Relaxed crystal structures

Ag2SO4 (Fddd), relaxed in HSE06:
{"group": "Fddd", "origin": 2, "cell": {"a": 5.815, "b": 10.936, "c": 12.512}, "sites": [["Ag", "16f", 0.125, 0.432, 0.125], ["S", "8a", 0.125, 0.125, 0.125], ["O", "32h", 0.0205, 0.2956, 0.443]]}

SnO(SO4) (P4122), relaxed in HSE06:
{"group": "P4_122", "cell": {"a": 5.308, "c": 12.734}, "sites": [["Sn", "4a", 0, 0.2265, 0], ["S", "4c", 0.2656, 0.2656, 0.375], ["O", "4c", 0.7939, 0.7939, 0.375], ["O", "8d", 0.2591, 0.9492, 0.053], ["O", "8d", 0.2574, 0.4983, 0.0647]]}

SnO(SO4) (P-1), relaxed in HSE06:
{"group": "P-1", "cell": {"a": 5.339, "b": 5.28, "c": 12.657, "alpha": 89.55, "beta": 87.08, "gamma": 92.54}, "sites": [["Sn", "1a", 0, 0, 0], ["Sn", "1f", 0.5, 0, 0.5], ["Sn", "2i", 0.7481, 0.2413, 0.2486], ["S", "2i", 0.4838, 0.7271, 0.1284], ["S", "2i", 0.0056, 0.7714, 0.3709], ["O", "2i", 0.9436, 0.2233, 0.1167], ["O", "2i", 0.5517, 0.2288, 0.3806], ["O", "2i", 0.4902, 0.47, 0.1736], ["O", "2i", 0.2345, 0.7576, 0.0894], ["O", "2i", 0.9679, 0.5634, 0.2961], ["O", "2i", 0.2442, 0.7426, 0.4206], ["O", "2i", 0.7988, 0.7653, 0.4527], ["O", "2i", 0.02, 0.0145, 0.3133], ["O", "2i", 0.5311, 0.9088, 0.2131], ["O", "2i", 0.6757, 0.7612, 0.0408]]}

SnO(SO4) (C2/c), relaxed in r2SCAN:
{"group": "C2/c", "cell": {"a": 7.736, "b": 7.192, "c": 19.334, "beta": 100.29}, "sites": [["Sn", "4a", 0, 0, 0], ["Sn", "8f", 0.0829, 0.7723, 0.1678], ["S", "4e", 0, 0.1746, 0.25], ["S", "8f", 0.6826, 0.8701, 0.0856], ["O", "4e", 0, 0.6826, 0.25], ["O", "8f", 0.1319, 0.8693, 0.0803], ["O", "8f", 0.3519, 0.7955, 0.2193], ["O", "8f", 0.0497, 0.0587, 0.1937], ["O", "8f", 0.6331, 0.9928, 0.1402], ["O", "8f", 0.526, 0.7667, 0.0519], ["O", "8f", 0.7512, -0.0185, 0.0321], ["O", "8f", 0.8153, 0.7353, 0.1186]]}

SnO(SO4) (C2/c), relaxed in HSE06:
{"group": "C2/c", "cell": {"a": 7.766, "b": 7.24, "c": 19.351, "beta": 100.45}, "sites": [["Sn", "4a", 0, 0, 0], ["Sn", "8f", 0.082, 0.7736, 0.1679], ["S", "4e", 0, 0.1722, 0.25], ["S", "8f", 0.682, 0.8744, 0.0849], ["O", "4e", 0, 0.6858, 0.25], ["O", "8f", 0.129, 0.8729, 0.081], ["O", "8f", 0.3522, 0.7908, 0.2192], ["O", "8f", 0.0495, 0.0571, 0.1942], ["O", "8f", 0.6258, 0.9972, 0.1372], ["O", "8f", 0.5308, 0.7682, 0.0498], ["O", "8f", 0.7536, 0.9844, 0.0326], ["O", "8f", 0.814, 0.7447, 0.1202]]}
